Relaxed structures from a DFT study of the reaction SiH2Cl2 → SiH2Cl* + Cl* (dissociative adsorption) on bare Mo(110)

They can include metastable forms and reference structures, such as a clean host or a free molecule. Learned potentials proposed many of the starting structures, and made any amorphous part.

A slab (Cl2H2Mo64Si), relaxed in r2SCAN+rVV10 with the first 32 atoms held:
69
Lattice="10.8912 0 0 -3.6304 10.2683 0 0 0 25" pbc="T T F"
Mo 0.908 1.284 6
Mo 3.63 1.284 6
Mo 6.353 1.284 6
Mo 9.076 1.284 6
Mo 0 3.851 6
Mo 2.723 3.851 6
Mo 5.446 3.851 6
Mo 8.168 3.851 6
Mo -0.908 6.418 6
Mo 1.815 6.418 6
Mo 4.538 6.418 6
Mo 7.261 6.418 6
Mo -1.815 8.985 6
Mo 0.908 8.985 6
Mo 3.63 8.985 6
Mo 6.353 8.985 6
Mo 0 0 8.223
Mo 2.723 0 8.223
Mo 5.446 0 8.223
Mo 8.168 0 8.223
Mo -0.908 2.567 8.223
Mo 1.815 2.567 8.223
Mo 4.538 2.567 8.223
Mo 7.261 2.567 8.223
Mo -1.815 5.134 8.223
Mo 0.908 5.134 8.223
Mo 3.63 5.134 8.223
Mo 6.353 5.134 8.223
Mo -2.723 7.701 8.223
Mo 0 7.701 8.223
Mo 2.723 7.701 8.223
Mo 5.446 7.701 8.223
Mo 3.623 1.289 10.426
Mo 5.464 3.865 10.436
Mo -1.822 8.963 10.436
Mo 0.913 1.276 10.464
Mo 6.35 1.285 10.461
Mo 9.074 1.286 10.452
Mo 0.008 3.845 10.452
Mo 2.732 3.848 10.464
Mo 8.173 3.848 10.453
Mo -0.904 6.414 10.453
Mo 1.813 6.419 10.452
Mo 4.532 6.42 10.467
Mo 7.262 6.417 10.466
Mo 0.906 8.987 10.461
Mo 3.628 8.986 10.457
Mo 6.349 8.99 10.467
Mo 1.759 2.607 12.647
Mo 4.562 2.569 12.635
Mo 7.283 2.552 12.595
Mo 9.955 2.571 12.584
Mo -1.813 5.133 12.588
Mo 6.36 5.131 12.577
Mo 0.895 5.16 12.584
Mo 3.625 5.155 12.577
Mo -2.717 7.696 12.577
Mo 0.022 7.685 12.595
Mo 2.725 7.712 12.599
Mo 5.445 7.701 12.594
Mo -0.901 10.245 12.634
Mo 1.836 10.254 12.616
Mo 4.528 10.263 12.598
Mo 7.239 10.266 12.577
H 2.43 0.036 14.425
H 4.406 2.833 14.425
Si 3.504 1.373 14.546
Cl 1.745 2.615 15.233
Cl 4.301 0.81 16.364

A slab (Cl2H2Mo64Si), relaxed in r2SCAN+rVV10 with the first 32 atoms held:
69
Lattice="10.8912 0 0 -3.6304 10.2683 0 0 0 25" pbc="T T F"
Mo 0.908 1.284 6
Mo 3.63 1.284 6
Mo 6.353 1.284 6
Mo 9.076 1.284 6
Mo 0 3.851 6
Mo 2.723 3.851 6
Mo 5.446 3.851 6
Mo 8.168 3.851 6
Mo -0.908 6.418 6
Mo 1.815 6.418 6
Mo 4.538 6.418 6
Mo 7.261 6.418 6
Mo -1.815 8.985 6
Mo 0.908 8.985 6
Mo 3.63 8.985 6
Mo 6.353 8.985 6
Mo 0 0 8.223
Mo 2.723 0 8.223
Mo 5.446 0 8.223
Mo 8.168 0 8.223
Mo -0.908 2.567 8.223
Mo 1.815 2.567 8.223
Mo 4.538 2.567 8.223
Mo 7.261 2.567 8.223
Mo -1.815 5.134 8.223
Mo 0.908 5.134 8.223
Mo 3.63 5.134 8.223
Mo 6.353 5.134 8.223
Mo -2.723 7.701 8.223
Mo 0 7.701 8.223
Mo 2.723 7.701 8.223
Mo 5.446 7.701 8.223
Mo 3.623 1.289 10.426
Mo 5.464 3.865 10.435
Mo -1.822 8.962 10.435
Mo 0.913 1.276 10.464
Mo 6.35 1.285 10.461
Mo 9.073 1.286 10.451
Mo 0.008 3.845 10.453
Mo 2.731 3.847 10.464
Mo 8.173 3.848 10.453
Mo -0.904 6.414 10.453
Mo 1.812 6.419 10.451
Mo 4.531 6.42 10.468
Mo 7.262 6.416 10.466
Mo 0.905 8.987 10.461
Mo 3.628 8.986 10.457
Mo 6.348 8.99 10.468
Mo 4.561 2.569 12.632
Mo 7.283 2.553 12.595
Mo 9.956 2.57 12.585
Mo -1.815 5.134 12.588
Mo 6.36 5.131 12.577
Mo 0.895 5.159 12.585
Mo 3.625 5.155 12.577
Mo -2.717 7.696 12.577
Mo 0.021 7.685 12.595
Mo 2.721 7.714 12.599
Mo 5.447 7.7 12.593
Mo -0.902 10.245 12.632
Mo 1.839 10.252 12.614
Mo 4.525 10.265 12.599
Mo 7.239 10.266 12.577
Mo 1.758 2.607 12.65
H 2.443 0.029 14.426
H 4.416 2.825 14.425
Si 3.512 1.368 14.545
Cl 1.761 2.604 15.242
Cl 4.326 0.794 16.351

A slab (Cl2H2Mo64Si), relaxed in r2SCAN+rVV10 with the first 32 atoms held:
69
Lattice="10.8912 0 0 -3.6304 10.2683 0 0 0 25" pbc="T T F"
Mo 0.908 1.284 6
Mo 3.63 1.284 6
Mo 6.353 1.284 6
Mo 9.076 1.284 6
Mo 0 3.851 6
Mo 2.723 3.851 6
Mo 5.446 3.851 6
Mo 8.168 3.851 6
Mo -0.908 6.418 6
Mo 1.815 6.418 6
Mo 4.538 6.418 6
Mo 7.261 6.418 6
Mo -1.815 8.985 6
Mo 0.908 8.985 6
Mo 3.63 8.985 6
Mo 6.353 8.985 6
Mo 0 0 8.223
Mo 2.723 0 8.223
Mo 5.446 0 8.223
Mo 8.168 0 8.223
Mo -0.908 2.567 8.223
Mo 1.815 2.567 8.223
Mo 4.538 2.567 8.223
Mo 7.261 2.567 8.223
Mo -1.815 5.134 8.223
Mo 0.908 5.134 8.223
Mo 3.63 5.134 8.223
Mo 6.353 5.134 8.223
Mo -2.723 7.701 8.223
Mo 0 7.701 8.223
Mo 2.723 7.701 8.223
Mo 5.446 7.701 8.223
Mo 6.346 1.294 10.435
Mo 2.734 3.862 10.443
Mo 5.461 3.867 10.448
Mo 8.197 3.871 10.419
Mo 1.819 6.413 10.45
Mo 0.899 8.961 10.425
Mo 6.332 8.984 10.444
Mo 0.909 1.287 10.472
Mo 3.627 1.275 10.471
Mo 9.079 1.279 10.464
Mo 0.008 3.845 10.457
Mo -0.9 6.425 10.456
Mo 4.535 6.423 10.453
Mo 7.258 6.421 10.466
Mo -1.831 8.992 10.476
Mo 3.622 8.992 10.459
Mo 8.208 0.001 12.628
Mo 10.839 0.018 12.634
Mo 1.779 2.587 12.646
Mo 7.282 2.575 12.586
Mo 9.917 2.603 12.606
Mo 0.911 5.105 12.586
Mo 6.331 5.142 12.586
Mo 9.066 5.122 12.579
Mo 3.609 5.161 12.605
Mo -0.015 7.691 12.573
Mo 2.734 7.672 12.59
Mo 5.439 7.725 12.589
Mo 8.166 7.676 12.58
Mo -0.86 10.209 12.604
Mo 1.812 10.23 12.619
Mo 4.474 2.645 12.653
H 5.283 0.067 14.447
Cl 1.453 0.881 14.519
Si 5.958 1.607 14.451
H 4.458 2.449 14.478
Cl 6.264 1.651 16.486

A slab (Cl2H2Mo64Si), relaxed in r2SCAN+rVV10 with the first 32 atoms held:
69
Lattice="10.8912 0 0 -3.6304 10.2683 0 0 0 25" pbc="T T F"
Mo 0.908 1.284 6
Mo 3.63 1.284 6
Mo 6.353 1.284 6
Mo 9.076 1.284 6
Mo 0 3.851 6
Mo 2.723 3.851 6
Mo 5.446 3.851 6
Mo 8.168 3.851 6
Mo -0.908 6.418 6
Mo 1.815 6.418 6
Mo 4.538 6.418 6
Mo 7.261 6.418 6
Mo -1.815 8.985 6
Mo 0.908 8.985 6
Mo 3.63 8.985 6
Mo 6.353 8.985 6
Mo 0 0 8.223
Mo 2.723 0 8.223
Mo 5.446 0 8.223
Mo 8.168 0 8.223
Mo -0.908 2.567 8.223
Mo 1.815 2.567 8.223
Mo 4.538 2.567 8.223
Mo 7.261 2.567 8.223
Mo -1.815 5.134 8.223
Mo 0.908 5.134 8.223
Mo 3.63 5.134 8.223
Mo 6.353 5.134 8.223
Mo -2.723 7.701 8.223
Mo 0 7.701 8.223
Mo 2.723 7.701 8.223
Mo 5.446 7.701 8.223
Mo 3.627 1.292 10.435
Mo 2.731 3.865 10.443
Mo 5.479 3.872 10.423
Mo 8.168 3.864 10.441
Mo -1.82 8.96 10.433
Mo 0.888 8.986 10.449
Mo 0.912 1.268 10.452
Mo 6.355 1.281 10.48
Mo 9.064 1.293 10.468
Mo 0.008 3.845 10.463
Mo -0.903 6.411 10.454
Mo 1.813 6.422 10.455
Mo 4.536 6.421 10.455
Mo 7.266 6.427 10.459
Mo 3.622 8.994 10.472
Mo 6.347 8.986 10.453
Mo 10.869 0.009 12.573
Mo 4.513 2.622 12.566
Mo 9.975 2.574 12.585
Mo 3.619 5.139 12.592
Mo 6.342 5.103 12.576
Mo 9.067 5.124 12.583
Mo 0.881 5.169 12.608
Mo 0.026 7.67 12.598
Mo 2.716 7.706 12.581
Mo 5.435 7.698 12.591
Mo 8.162 7.695 12.565
Mo -0.886 10.225 12.618
Mo 4.601 10.214 12.63
Mo 5.433 0.025 12.676
Mo 1.745 2.618 12.678
Mo 7.215 2.572 12.652
H 2.561 0.043 14.441
Si 3.24 1.59 14.445
H 1.731 2.412 14.503
Cl 7.02 0.871 14.559
Cl 3.61 1.614 16.469

A slab (Cl2H2Mo64Si), relaxed in r2SCAN+rVV10 with the first 32 atoms held:
69
Lattice="10.8912 0 0 -3.6304 10.2683 0 0 0 25" pbc="T T F"
Mo 0.908 1.284 6
Mo 3.63 1.284 6
Mo 6.353 1.284 6
Mo 9.076 1.284 6
Mo 0 3.851 6
Mo 2.723 3.851 6
Mo 5.446 3.851 6
Mo 8.168 3.851 6
Mo -0.908 6.418 6
Mo 1.815 6.418 6
Mo 4.538 6.418 6
Mo 7.261 6.418 6
Mo -1.815 8.985 6
Mo 0.908 8.985 6
Mo 3.63 8.985 6
Mo 6.353 8.985 6
Mo 0 0 8.223
Mo 2.723 0 8.223
Mo 5.446 0 8.223
Mo 8.168 0 8.223
Mo -0.908 2.567 8.223
Mo 1.815 2.567 8.223
Mo 4.538 2.567 8.223
Mo 7.261 2.567 8.223
Mo -1.815 5.134 8.223
Mo 0.908 5.134 8.223
Mo 3.63 5.134 8.223
Mo 6.353 5.134 8.223
Mo -2.723 7.701 8.223
Mo 0 7.701 8.223
Mo 2.723 7.701 8.223
Mo 5.446 7.701 8.223
Mo 6.346 1.296 10.448
Mo 2.73 3.861 10.442
Mo 5.46 3.862 10.445
Mo 8.175 3.853 10.448
Mo 0.898 8.955 10.413
Mo 6.336 8.983 10.44
Mo 0.91 1.282 10.467
Mo 3.623 1.268 10.468
Mo 9.066 1.283 10.463
Mo 0.004 3.846 10.456
Mo -0.912 6.408 10.453
Mo 1.819 6.413 10.45
Mo 4.534 6.421 10.454
Mo 7.261 6.424 10.463
Mo -1.825 8.992 10.472
Mo 3.629 8.989 10.461
Mo 10.861 0.019 12.626
Mo 1.765 2.587 12.626
Mo 4.503 2.631 12.615
Mo 9.945 2.613 12.578
Mo 0.919 5.12 12.589
Mo -1.802 5.153 12.579
Mo 3.617 5.15 12.602
Mo 6.343 5.163 12.569
Mo -2.715 7.697 12.582
Mo 0.001 7.713 12.577
Mo 2.726 7.689 12.598
Mo 5.45 7.711 12.586
Mo -0.841 10.219 12.635
Mo 1.82 10.225 12.602
Mo 4.564 10.252 12.601
Mo 7.273 2.586 12.652
Cl 1.464 0.887 14.536
H 4.514 2.717 14.472
Si 5.425 1.334 14.637
Cl 7.344 2.398 15.206
H 4.986 1.092 16.038
